Relaxed surfaces of SnSe4Bi2Sb2 (P-3m1)

Miller indices refer to the conventional cell with roughly a = 4.2 Å, c = 16.9 Å. A slab's termination, or an adsorbate's site, needn't be the most stable one. Unless it was free, the lattice is the bulk crystal's, which may come from another functional.

A (0001) slab (2 Bi, 2 Sb, 4 Se and 1 Sn atoms), relaxed in r2SCAN+rVV10 with the first 4 atoms held:
9
Lattice="4.2008 0 0 -2.1004 3.638 0 0 0 29.0054" pbc="T T F"
Sn 0 0 12.404
Se 0 2.425 14.137
Bi 2.1 1.213 16.05
Se 0 0 17.577
Se 0 0 7.244
Bi 0 2.425 8.748
Se 2.1 1.213 10.687
Sb 0 2.425 20.211
Sb 2.1 1.213 21.776

A (0001) slab (4 Bi, 4 Sb, 8 Se and 2 Sn atoms), relaxed in r2SCAN+rVV10:
18
Lattice="4.2008 0 0 0 7.2759 0 0 0 31.6423" pbc="T T F"
Sn 0 0.118 7.537
Se 2.1 6.143 8.875
Se 0 2.355 8.965
Bi 2.1 1.264 10.757
Bi 0 4.906 10.959
Se 2.1 3.674 12.386
Se 0 7.259 12.366
Sb 0 2.423 15.04
Sb 2.1 6.067 15.042
Sb 2.1 1.215 16.602
Sb 0 4.847 16.6
Se 2.1 3.655 19.276
Se 0 7.24 19.256
Bi 2.1 6.008 20.684
Bi 0 2.374 20.885
Se 2.1 1.283 22.677
Se 0 4.771 22.768
Sn 2.1 3.52 24.106

A (01-13) slab (8 Bi, 8 Sb, 16 Se and 4 Sn atoms), relaxed in r2SCAN+rVV10 with the first 18 atoms held:
36
Lattice="4.2008 0 0 -2.1004 20.3555 0 0 0 24.2665" pbc="T T F"
Se 2.1 12.087 10.301
Sb 2.1 7.243 10.505
Bi 0 14.027 10.505
Se 2.1 16.292 10.504
Sn 0 18.405 10.598
Se 0 0.163 10.692
Bi 2.1 2.427 10.69
Sb 0 9.211 10.691
Se 0 4.367 10.895
Se 0 14.038 13.372
Sb 0 9.194 13.575
Bi 2.1 15.977 13.576
Se 0 18.242 13.574
Sn 0 0 13.669
Se 2.1 2.113 13.763
Bi 0 4.378 13.761
Sb 2.1 11.162 13.762
Se 2.1 6.318 13.966
Sb 0 5.267 7.219
Se 0 10.097 7.318
Bi 2.1 11.853 7.515
Sb 2.1 7.073 7.648
Se 0 14.372 7.55
Sn 2.1 16.239 7.66
Bi 0 0.368 7.859
Se 2.1 2.39 7.944
Se 0 18.611 7.871
Se 2.1 16.015 16.322
Bi 0 18.037 16.407
Se 2.1 20.149 16.396
Sn 2.1 2.166 16.607
Sb 2.1 11.332 16.618
Se 0 4.033 16.716
Bi 2.1 6.552 16.752
Se 0 8.308 16.948
Sb 0 13.137 17.048

A (01-12) slab (8 Bi, 8 Sb, 16 Se and 4 Sn atoms), relaxed in r2SCAN+rVV10 with the first 12 atoms held:
36
Lattice="4.2008 0 0 0 18.6593 0 0 0 27.7715" pbc="T T F"
Sn 0 0 11.913
Se 2.1 2.069 12.353
Bi 0 4.303 12.724
Se 2.1 6.183 13.245
Sb 0 9.084 13.334
Sb 2.1 10.994 13.842
Se 0 13.895 13.93
Bi 2.1 15.775 14.451
Se 0 18.009 14.822
Sn 2.1 1.419 15.263
Se 0 3.488 15.703
Bi 2.1 5.722 16.074
Se 0 10.951 7.337
Bi 2.1 12.639 7.768
Se 0 15.169 8.224
Sn 2.1 17.062 8.548
Se 0 0.644 9.241
Bi 2.1 2.727 9.547
Sb 2.1 7.584 9.797
Se 0 4.699 10.007
Sb 0 9.317 10.471
Se 2.1 12.412 10.548
Bi 0 14.331 10.965
Se 2.1 16.601 11.293
Se 0 7.662 16.491
Sb 2.1 10.553 16.687
Sb 0 12.514 16.941
Se 2.1 15.398 17.308
Bi 0 17.458 17.754
Se 2.1 0.813 17.981
Sn 0 3.137 18.534
Se 2.1 4.961 18.959
Bi 0 7.461 19.299
Se 2.1 9.151 19.809
Sb 0 12.566 19.805
Sb 2.1 14.499 19.941
